Relaxed structures from a DFT study of SiH3Cl adsorbed on bare C54-TiSi2(001)

They can include metastable forms and reference structures, such as a clean host or a free molecule. Learned potentials proposed many of the starting structures, and made any amorphous part.

A slab (ClH3Si65Ti32), relaxed in vdW-DF2 with the first 48 atoms held:
101
Lattice="12.8861 0 0 -1.8106 12.8293 0 0 0 23.621" pbc="T T F"
Si 5.096 0.261 5.135
Ti 2.303 0.802 5.135
Si 12.396 1.342 5.135
Si 9.702 1.865 5.135
Ti 6.909 2.405 5.135
Si 4.116 2.946 5.135
Si 1.421 3.468 5.135
Ti 11.515 4.009 5.135
Si 8.722 4.55 5.135
Si 6.028 5.072 5.135
Ti 3.235 5.613 5.135
Si 0.442 6.154 5.135
Si 10.634 6.676 5.135
Ti 7.841 7.217 5.135
Si 5.048 7.757 5.135
Si 2.354 8.28 5.135
Ti -0.44 8.82 5.135
Si 9.654 9.361 5.135
Si 6.959 9.883 5.135
Ti 4.166 10.424 5.135
Si 1.373 10.964 5.135
Si -1.321 11.486 5.135
Ti 8.773 12.027 5.135
Si 5.979 12.568 5.135
Ti 0 0 7.319
Si 10.093 0.541 7.319
Si 7.399 1.063 7.319
Ti 4.606 1.604 7.319
Si 1.813 2.144 7.319
Si 12.005 2.666 7.319
Ti 9.212 3.207 7.319
Si 6.419 3.749 7.319
Si 3.725 4.27 7.319
Ti 0.931 4.811 7.319
Si 11.025 5.352 7.319
Si 8.331 5.873 7.319
Ti 5.538 6.415 7.319
Si 2.745 6.956 7.319
Si 0.05 7.478 7.319
Ti 10.144 8.019 7.319
Si 7.35 8.559 7.319
Si 4.656 9.081 7.319
Ti 1.864 9.622 7.319
Si -0.929 10.163 7.319
Si 9.262 10.685 7.319
Ti 6.469 11.226 7.319
Si 3.677 11.766 7.319
Si 0.982 12.288 7.319
Si 3.65 0.579 9.491
Si 0.965 1.019 9.527
Ti 11.061 1.59 9.549
Si 8.303 2.169 9.51
Si -0.011 3.791 9.511
Si 10.199 4.224 9.49
Ti 7.383 4.831 9.497
Si 1.907 5.8 9.49
Si 9.347 6.912 9.477
Si 6.353 7.533 9.458
Si 0.996 8.523 9.451
Si 10.939 9.112 9.483
Si 5.541 10.195 9.469
Si 2.699 10.692 9.545
Ti -0.009 11.211 9.534
Si 10.065 11.791 9.471
Si 7.406 12.291 9.521
Ti 4.604 12.824 9.52
Si 5.479 2.635 9.562
Ti 2.789 3.2 9.583
Si 4.649 5.395 9.6
Ti -0.886 6.414 9.594
Ti 3.676 8.036 9.581
Ti 8.281 9.602 9.575
Si 7.799 7.108 11.324
Si -0.393 8.985 11.396
Si 6.173 1.442 11.613
Ti 0.292 2.325 11.613
Si 7.84 3.405 11.598
Ti 9.765 5.538 11.614
Ti 1.498 7.212 11.59
Ti 5.895 8.857 11.65
Ti 10.446 10.45 11.604
Si 4.874 11.202 11.584
Ti 2.335 12.165 11.648
Si 11.699 0.103 11.656
Si 10.379 3.026 11.654
Ti 5.041 3.925 11.739
Si -0.057 4.953 11.732
Si 7.509 11.079 11.655
Si -0.466 12.661 11.678
Ti 8.773 0.843 11.817
Si 2.551 4.917 11.817
Si 4.471 6.586 11.757
Si 2.745 9.587 11.756
Si 2.683 2.64 12.365
Si 11.812 6.929 12.511
Si 8.411 9.091 12.588
H 4.003 0.304 13.299
Si 4.643 1.835 13.428
H 5.291 3.468 13.527
Cl 8.67 0.793 14.139
H 4.935 1.658 14.866

A slab (ClH3Si65Ti32), relaxed in optB88-vdW with the first 48 atoms held:
101
Lattice="12.6778 0 0 -1.7814 12.6219 0 0 0 23.2392" pbc="T T F"
Si 5.014 0.257 5.052
Ti 2.265 0.789 5.052
Si 12.195 1.321 5.052
Si 9.545 1.835 5.052
Ti 6.797 2.366 5.052
Si 4.05 2.899 5.052
Si 1.398 3.412 5.052
Ti 11.329 3.945 5.052
Si 8.581 4.476 5.052
Si 5.93 4.99 5.052
Ti 3.183 5.522 5.052
Si 0.434 6.054 5.052
Si 10.462 6.568 5.052
Ti 7.714 7.1 5.052
Si 4.966 7.632 5.052
Si 2.316 8.146 5.052
Ti -0.433 8.677 5.052
Si 9.498 9.21 5.052
Si 6.847 9.723 5.052
Ti 4.099 10.256 5.052
Si 1.351 10.787 5.052
Si -1.299 11.3 5.052
Ti 8.631 11.833 5.052
Si 5.883 12.365 5.052
Ti 0 0 7.201
Si 9.93 0.532 7.201
Si 7.279 1.046 7.201
Ti 4.532 1.578 7.201
Si 1.783 2.11 7.201
Si 11.811 2.623 7.201
Ti 9.063 3.156 7.201
Si 6.315 3.688 7.201
Si 3.665 4.201 7.201
Ti 0.916 4.733 7.201
Si 10.847 5.265 7.201
Si 8.196 5.779 7.201
Ti 5.448 6.311 7.201
Si 2.701 6.843 7.201
Si 0.049 7.357 7.201
Ti 9.98 7.889 7.201
Si 7.231 8.421 7.201
Si 4.581 8.934 7.201
Ti 1.834 9.466 7.201
Si -0.914 9.999 7.201
Si 9.113 10.512 7.201
Ti 6.364 11.045 7.201
Si 3.617 11.576 7.201
Si 0.966 12.089 7.201
Si 9.954 4.247 9.338
Ti 11.782 6.313 9.327
Si 6.364 7.38 9.345
Si 0.911 8.399 9.341
Ti 8.171 9.468 9.323
Si 9.974 11.533 9.334
Si 3.589 0.592 9.429
Si 0.911 1.046 9.353
Ti 10.882 1.574 9.439
Si 8.171 2.088 9.374
Si 5.45 2.585 9.441
Ti 2.727 3.166 9.379
Si -0.035 3.745 9.356
Ti 7.256 4.745 9.393
Si 4.524 5.247 9.363
Si 1.867 5.73 9.363
Si 9.028 6.892 9.379
Ti 3.634 7.893 9.44
Si 10.921 8.884 9.38
Si 5.423 10.047 9.361
Si 2.738 10.54 9.351
Ti 0.014 11.039 9.417
Si 7.303 12.062 9.421
Ti 4.54 12.613 9.357
Ti 0.253 2.372 11.445
Si 11.481 0.025 11.456
Si 6.14 1.245 11.544
Si 10.286 3.134 11.462
Si 7.758 3.278 11.488
Ti 9.443 5.569 11.486
Si 6.755 6.251 11.483
Si 4.212 6.403 11.5
Ti 1.441 7.072 11.457
Ti 5.853 8.719 11.466
Si 3.061 9.407 11.498
Si 0.505 9.512 11.488
Ti 10.484 10.192 11.482
Si 5.14 11.291 11.498
Ti 2.225 11.85 11.541
Si -0.444 12.567 11.52
Ti 5.045 3.942 11.565
Si 2.099 4.463 11.562
Si -0.461 5.088 11.556
Si 11.363 7.482 11.586
Si 8.597 8.254 11.556
Si 7.756 10.685 11.551
Ti 8.734 0.789 11.689
Si 2.795 2.089 11.717
Si 4.527 1.597 13.206
H 5.069 3.253 13.292
H 2.212 12.58 13.26
Cl 9.008 0.833 13.953
H 4.609 1.57 14.689

A slab (ClH3Si65Ti32), relaxed in RPBE with the first 48 atoms held:
101
Lattice="12.7079 0 0 -1.7856 12.6519 0 0 0 23.2944" pbc="T T F"
Si 5.026 0.257 5.064
Ti 2.271 0.791 5.064
Si 12.225 1.324 5.064
Si 9.568 1.839 5.064
Ti 6.813 2.372 5.064
Si 4.059 2.906 5.064
Si 1.402 3.42 5.064
Ti 11.355 3.954 5.064
Si 8.602 4.487 5.064
Si 5.944 5.002 5.064
Ti 3.19 5.535 5.064
Si 0.435 6.069 5.064
Si 10.486 6.583 5.064
Ti 7.733 7.117 5.064
Si 4.978 7.65 5.064
Si 2.321 8.165 5.064
Ti -0.433 8.698 5.064
Si 9.52 9.232 5.064
Si 6.863 9.746 5.064
Ti 4.109 10.28 5.064
Si 1.354 10.813 5.064
Si -1.302 11.327 5.064
Ti 8.651 11.861 5.064
Si 5.896 12.395 5.064
Ti 0 0 7.218
Si 9.954 0.534 7.218
Si 7.296 1.048 7.218
Ti 4.542 1.582 7.218
Si 1.788 2.115 7.218
Si 11.839 2.629 7.218
Ti 9.085 3.163 7.218
Si 6.33 3.697 7.218
Si 3.673 4.211 7.218
Ti 0.919 4.744 7.218
Si 10.872 5.278 7.218
Si 8.216 5.792 7.218
Ti 5.461 6.326 7.218
Si 2.707 6.86 7.218
Si 0.05 7.374 7.218
Ti 10.003 7.908 7.218
Si 7.249 8.441 7.218
Si 4.592 8.955 7.218
Ti 1.838 9.489 7.218
Si -0.917 10.023 7.218
Si 9.134 10.537 7.218
Ti 6.38 11.071 7.218
Si 3.626 11.604 7.218
Si 0.968 12.118 7.218
Si 0.92 1.05 9.379
Si 8.182 2.09 9.41
Ti 2.733 3.172 9.395
Si -0.039 3.749 9.389
Si 9.985 4.26 9.361
Ti 7.276 4.754 9.415
Si 4.533 5.256 9.388
Si 1.872 5.751 9.394
Ti 11.81 6.33 9.357
Si 9.044 6.902 9.402
Si 6.387 7.396 9.374
Si 0.908 8.416 9.37
Si 10.954 8.912 9.405
Ti 8.19 9.489 9.353
Si 5.434 10.062 9.389
Si 2.751 10.565 9.381
Ti 0.016 11.065 9.438
Si 9.995 11.557 9.356
Ti 4.551 12.645 9.389
Si 3.592 0.589 9.463
Ti 10.908 1.581 9.454
Si 5.479 2.6 9.46
Ti 3.644 7.91 9.456
Si 7.32 12.096 9.452
Si 11.475 0.031 11.472
Ti 0.275 2.373 11.498
Si 10.329 3.139 11.483
Si 7.781 3.307 11.525
Ti 9.474 5.58 11.536
Si 6.76 6.24 11.511
Si 4.195 6.419 11.522
Ti 1.424 7.083 11.516
Ti 5.882 8.735 11.519
Si 3.1 9.418 11.521
Si 0.525 9.551 11.514
Ti 10.507 10.226 11.532
Si 5.167 11.316 11.526
Si -0.475 12.563 11.546
Si 6.151 1.275 11.576
Ti 5.039 3.941 11.617
Si 2.109 4.451 11.571
Si -0.466 5.081 11.573
Si 11.359 7.555 11.584
Si 8.639 8.237 11.566
Si 7.776 10.719 11.577
Ti 2.245 11.886 11.604
Si 2.842 1.99 11.672
Ti 8.76 0.791 11.761
Si 4.529 1.588 13.254
H 2.23 12.586 13.342
H 5.055 3.246 13.354
Cl 9.026 0.84 14.043
H 4.566 1.578 14.747
